Relaxed surfaces of Ge3N4 (P-43m)

Miller indices refer to the conventional cell with roughly a = 4.4 Å. A slab's termination, or an adsorbate's site, needn't be the most stable one. Unless it was free, the lattice is the bulk crystal's, which may come from another functional.

A (100) slab (24 Ge and 32 N atoms), relaxed in r2SCAN:
56
Lattice="6.1355 0 0 0 6.1355 0 0 0 31.2539" pbc="T T F"
Ge 3.068 0 6.751
N 1.612 0 8.017
N 4.524 0 8.017
N 2.299 3.068 8.157
N 3.837 3.068 8.157
Ge 1.632 1.522 9.093
Ge 4.504 1.522 9.093
Ge 1.632 4.614 9.093
Ge 4.504 4.614 9.093
N 0 1.678 9.97
N 0 4.458 9.97
N 3.068 1.441 10.272
N 3.068 4.695 10.272
Ge 0 3.068 11.223
Ge 3.068 0 11.359
N 1.538 0 12.423
N 4.597 0 12.423
N 1.476 3.068 12.373
N 4.659 3.068 12.373
Ge 1.52 1.544 13.459
Ge 4.616 1.544 13.459
Ge 1.52 4.592 13.459
Ge 4.616 4.592 13.459
N 3.068 1.507 14.499
N 0 1.581 14.535
N 0 4.555 14.535
N 3.068 4.629 14.499
Ge 3.068 0 15.603
Ge 0 3.068 15.651
N 1.581 0 16.719
N 4.555 0 16.719
N 1.507 3.068 16.755
N 4.629 3.068 16.755
Ge 1.544 1.52 17.795
Ge 4.592 1.52 17.795
Ge 1.544 4.616 17.795
Ge 4.592 4.616 17.795
N 0 1.538 18.831
N 0 4.597 18.831
N 3.068 1.476 18.881
N 3.068 4.659 18.881
Ge 0 3.068 19.895
Ge 3.068 0 20.031
N 1.441 3.068 20.982
N 4.695 3.068 20.982
N 1.678 0 21.284
N 4.458 0 21.284
Ge 1.522 1.632 22.161
Ge 4.614 1.632 22.161
Ge 1.522 4.504 22.161
Ge 4.614 4.504 22.161
N 3.068 2.299 23.097
N 3.068 3.837 23.097
N 0 1.612 23.237
N 0 4.524 23.237
Ge 0 3.068 24.503

A (100) slab (12 Ge and 16 N atoms), relaxed in r2SCAN with the first 14 atoms held:
28
Lattice="4.3385 0 0 0 4.3385 0 0 0 30.144" pbc="T T F"
N 1.11 1.11 11.288
N 3.229 3.229 11.288
Ge 2.169 0 12.348
Ge 0 2.169 12.348
N 3.229 1.11 13.407
N 1.11 3.229 13.407
Ge 2.169 2.169 14.517
N 1.11 1.11 15.627
N 3.229 3.229 15.627
Ge 2.169 0 16.686
Ge 0 2.169 16.686
N 3.229 1.11 17.746
N 1.11 3.229 17.746
Ge 2.169 2.169 18.856
N 0.543 0.543 6.989
N 3.796 3.796 6.989
Ge 2.169 0 7.932
Ge 0 2.169 7.932
N 3.125 1.214 8.967
N 1.214 3.125 8.967
Ge 2.169 2.169 10.174
N 1.117 1.117 19.972
N 3.221 3.221 19.972
Ge 2.169 0 21.03
Ge 0 2.169 21.03
N 3.229 1.109 22.11
N 1.109 3.229 22.11
Ge 2.169 2.169 23.323

A (211) slab (18 Ge and 24 N atoms), relaxed in r2SCAN with the first 18 atoms held:
42
Lattice="6.1355 0 0 0 7.5144 0 0 0 24.5476" pbc="T T F"
Ge 1.534 0 10.513
Ge 4.602 0 10.513
N 1.498 1.864 10.492
N 4.637 1.864 10.492
Ge 0 2.505 11.398
N 0 4.369 11.44
N 3.068 4.427 11.398
Ge 1.534 5.01 12.284
Ge 4.602 5.01 12.284
N 1.57 6.874 12.264
N 4.566 6.874 12.264
Ge 3.068 0 13.17
N 0 1.922 13.17
N 3.068 1.864 13.211
N 1.498 4.369 14.035
N 4.637 4.369 14.035
Ge 1.534 2.505 14.055
Ge 4.602 2.505 14.055
N 6.129 6.216 6.89
Ge 0 0.244 7.628
N 6.135 2.009 7.808
N 3.068 1.885 7.871
Ge 6.134 5.268 8.494
Ge 1.631 2.5 8.692
Ge 4.503 2.501 8.693
N 1.536 4.349 8.82
N 4.596 4.349 8.824
Ge 3.065 5.017 9.6
N 0.001 6.922 9.558
N 3.067 6.87 9.639
N 3.235 6.866 14.807
Ge 6.096 4.981 15.119
N 0.195 6.866 15.384
N 4.622 1.897 15.829
Ge 4.647 0.046 15.878
N 1.671 1.782 15.856
Ge 1.89 7.422 15.951
Ge 3.101 2.614 16.652
N 5.56 4.515 16.777
Ge 4.015 5.187 17.284
N 3.469 6.995 17.297
N 2.724 4 17.631

A (111) slab (30 Ge and 40 N atoms), relaxed in r2SCAN with the first 28 atoms held:
70
Lattice="6.1355 0 0 0 10.627 0 0 0 26.4241" pbc="T T F"
N 1.57 0.906 11.319
N 4.566 0.906 11.319
N 3.068 3.501 11.319
N 1.498 6.22 11.319
N 4.637 6.22 11.319
N 0 8.815 11.319
N 0 3.542 11.377
N 3.068 8.856 11.377
Ge 3.068 0 11.96
Ge 1.534 2.657 11.96
Ge 4.602 2.657 11.96
Ge 0 5.314 11.96
Ge 1.534 7.97 11.96
Ge 4.602 7.97 11.96
N 1.498 2.677 13.824
N 4.637 2.677 13.824
N 0 5.272 13.824
N 1.57 7.991 13.824
N 4.566 7.991 13.824
N 3.068 10.586 13.824
N 0 0 13.882
N 3.068 5.314 13.882
Ge 0 1.771 14.464
Ge 1.534 4.428 14.464
Ge 4.602 4.428 14.464
Ge 3.068 7.085 14.464
Ge 1.534 9.741 14.464
Ge 4.602 9.741 14.464
Ge 0 1.665 6.824
Ge 3.068 8.818 7.881
Ge 0 3.656 8.264
N 0 1.701 8.847
N 3.068 1.752 8.789
N 0 7.078 8.796
N 1.522 9.727 8.84
N 4.614 9.725 8.842
N 1.548 4.448 8.9
N 4.587 4.449 8.9
N 3.068 7.071 8.873
Ge 3.068 3.534 9.432
Ge 1.554 6.24 9.43
Ge 4.582 6.24 9.432
Ge 0.001 8.861 9.406
Ge 1.568 0.79 9.46
Ge 4.567 0.789 9.459
N 6.115 1.811 16.282
N 4.554 4.371 16.341
N 1.534 4.513 16.281
N 4.534 9.866 16.284
N 3.254 7.051 16.353
N 0.111 7.156 16.5
N 1.386 9.775 16.451
Ge 4.814 6.072 16.946
Ge 1.662 6.272 16.85
Ge 4.63 0.948 17.046
N 3.01 1.862 17.013
Ge 1.411 0.913 17.077
Ge 5.917 8.911 17.144
Ge 2.972 3.705 17.159
N 1.984 5.766 18.647
N 2.642 4.497 18.84
N 4.939 6.087 18.812
N 5.116 9.009 18.821
N 0.565 1.034 18.903
N 5.5 1.04 18.9
Ge 3.971 7.689 19.059
N 2.297 7.007 19.454
Ge 0.361 5.87 19.745
Ge 1.971 3.567 20.503
N 0.667 4.713 21.006

A (210) slab (36 Ge and 48 N atoms), relaxed in r2SCAN with the first 32 atoms held:
84
Lattice="8.6769 0 0 0 9.7011 0 0 0 25.5413" pbc="T T F"
Ge 2.169 0 10.83
Ge 6.508 0 10.83
Ge 0 4.851 10.83
Ge 4.338 4.851 10.83
N 1.11 1.444 11.349
N 5.448 1.444 11.349
N 3.229 6.272 11.304
N 7.567 6.272 11.304
Ge 2.169 2.91 11.801
Ge 6.508 2.91 11.801
N 1.11 4.377 12.252
N 5.448 4.377 12.252
N 3.229 9.25 12.297
N 7.567 9.25 12.297
Ge 0 0.97 12.771
Ge 4.338 0.97 12.771
Ge 2.169 5.821 12.771
Ge 6.508 5.821 12.771
N 3.229 2.391 13.244
N 7.567 2.391 13.244
N 1.11 7.265 13.29
N 5.448 7.265 13.29
Ge 2.169 8.731 13.741
Ge 6.508 8.731 13.741
N 1.11 0.496 14.192
N 5.448 0.496 14.192
N 3.229 5.369 14.237
N 7.567 5.369 14.237
Ge 2.169 1.94 14.711
Ge 6.508 1.94 14.711
Ge 0 6.791 14.711
Ge 4.338 6.791 14.711
Ge 8.578 2.901 6.78
N 5.149 9.432 7.269
Ge 0.115 6.028 7.438
N 0.828 9.668 7.401
N 7.846 4.414 7.589
N 1.702 2.8 7.761
Ge 2.054 1.032 8.037
Ge 6.144 0.994 8.03
N 5.598 2.634 8.019
N 3.651 5.928 7.976
N 7.719 7.244 8.443
N 3.316 6.967 8.524
Ge 4.408 8.749 8.723
Ge 8.618 8.833 8.734
Ge 6.584 3.893 8.801
Ge 2.44 4.129 8.777
N 3.2 0.365 9.339
N 7.44 0.456 9.322
N 5.481 5.311 9.411
N 1.105 5.375 9.388
Ge 6.556 6.807 9.798
Ge 2.055 6.85 9.998
N 5.453 8.244 10.223
N 1.081 8.343 10.241
N 3.24 3.453 10.339
N 7.583 3.432 10.374
N 3.245 8.21 15.168
N 7.578 8.189 15.202
N 5.42 3.299 15.3
N 1.114 3.397 15.319
Ge 6.393 4.791 15.543
Ge 2.218 4.834 15.743
N 1.143 6.331 16.13
N 3.101 1.484 16.22
N 7.538 1.576 16.202
N 5.444 6.266 16.154
Ge 2.246 7.749 16.741
Ge 4.28 2.808 16.807
Ge 0.07 2.892 16.818
Ge 6.778 7.512 16.764
N 7.655 4.674 17.017
N 3.38 4.397 17.099
Ge 1.805 0.946 17.511
Ge 6.392 0.908 17.505
N 1.26 9.008 17.522
N 7.99 5.713 17.566
N 6.041 8.842 17.781
N 3.507 7.227 17.952
N 5.167 1.973 18.14
Ge 4.454 5.613 18.104
N 0.811 2.21 18.272
Ge 4.239 8.74 18.762
